Relaxed point defects in MgCd2ZnTe4 (I-4)

Each is one defect in a periodic cell, named by the atoms that it adds and removes. Nearby atoms may have rearranged, and its site needn't be the most stable one. Unless it was free, the lattice is the bulk crystal's, which may come from another functional.

One Cd vacancy (Cd23Mg12Te48Zn12, charge -2), relaxed in r2SCAN:
95
Lattice="-9.6354 -9.6354 -6.4156 9.6354 -9.6354 -6.4156 6.4236 -6.4236 12.8311" pbc="T T T"
Te -1.534 -17.648 -11.02
Te 1.601 -17.598 -8.219
Te -1.591 -14.518 -8.21
Te 4.692 -14.396 -8.075
Cd 0.114 -19.195 -6.517
Mg 3.15 -16.147 -6.494
Mg -3.143 -15.975 -6.496
Cd -0.104 -12.921 -6.508
Mg 3.219 -22.479 -6.402
Cd 6.398 -12.856 -6.437
Cd -6.429 -12.817 -6.392
Mg -3.227 -9.621 -6.395
Mg 9.557 -9.564 -6.321
Te -1.53 -17.562 -4.806
Te 4.868 -17.564 -4.768
Te 1.537 -14.565 -4.805
Te 7.975 -14.548 -4.763
Te -1.536 -11.145 -4.776
Te 4.873 -11.14 -4.768
Te -4.896 -8.127 -4.764
Te 1.557 -8.123 -4.764
Te -7.966 -11.115 -4.749
Cd 3.2 -12.873 -3.256
Zn 6.5 -9.585 -3.308
Cd 3.237 -19.3 -3.189
Zn 0.01 -16.071 -3.235
Zn 6.429 -16.071 -3.216
Cd -3.213 -12.839 -3.216
Cd 9.633 -12.814 -3.207
Zn 0.002 -9.642 -3.219
Cd -3.249 -6.427 -3.208
Cd 3.248 -6.415 -3.209
Zn -6.473 -9.567 -3.108
Te 1.512 -17.61 -1.653
Te -1.493 -14.51 -1.662
Te 4.92 -14.514 -1.66
Te 1.511 -11.189 -1.657
Te -1.505 -8.089 -1.653
Te 4.95 -8.087 -1.666
Te 4.92 -20.941 -1.604
Te 7.923 -17.613 -1.641
Te -4.911 -11.191 -1.645
Te 7.931 -11.163 -1.649
Te 1.513 -4.753 -1.65
Mg 0.024 -19.279 0.02
Cd 3.237 -16.079 0.017
Cd 9.642 -16.059 -0.003
Cd -3.197 -16.048 0.005
Mg 0.004 -12.846 0.002
Mg 6.438 -12.835 -0.019
Cd -3.213 -9.643 0.01
Cd 3.239 -9.618 -0.031
Mg 0.001 -6.42 -0.003
Mg 6.509 -19.334 0.084
Te 11.192 -17.759 1.649
Te 11.178 -11.332 1.644
Te 4.773 -4.925 1.638
Te 1.689 -20.772 1.655
Te 4.764 -17.789 1.666
Te 1.666 -14.354 1.656
Te 8.085 -14.352 1.653
Te -4.748 -14.349 1.666
Te -1.66 -11.351 1.668
Te 4.763 -11.338 1.65
Te 1.669 -7.933 1.651
Te 7.966 -20.88 1.804
Zn 9.57 -19.322 3.112
Cd 6.431 -16.09 3.214
Cd 12.844 -16.061 3.22
Zn 9.656 -12.853 3.202
Zn 3.214 -12.843 3.213
Cd 0.006 -9.636 3.224
Cd 6.46 -9.615 3.177
Zn 3.228 -6.42 3.199
Zn 3.274 -19.342 3.309
Cd -0.011 -16.039 3.259
Zn -3.212 -12.847 3.265
Te 1.714 -17.719 4.771
Te 8.131 -17.746 4.765
Te -1.705 -14.383 4.814
Te 4.726 -14.393 4.768
Te 11.153 -14.382 4.778
Te 1.704 -11.309 4.776
Te 8.143 -11.293 4.761
Te 4.735 -7.97 4.761
Te 1.715 -4.873 4.759
Mg 9.63 -16.076 6.393
Cd 6.43 -12.835 6.417
Mg 3.21 -9.627 6.409
Cd 12.926 -12.955 6.52
Cd -0.076 -12.736 6.52
Te 4.871 -11.135 8.074
Te 7.977 -8.126 8.078
Zn 6.41 -9.62 9.639
Te 4.928 -8.07 11.202
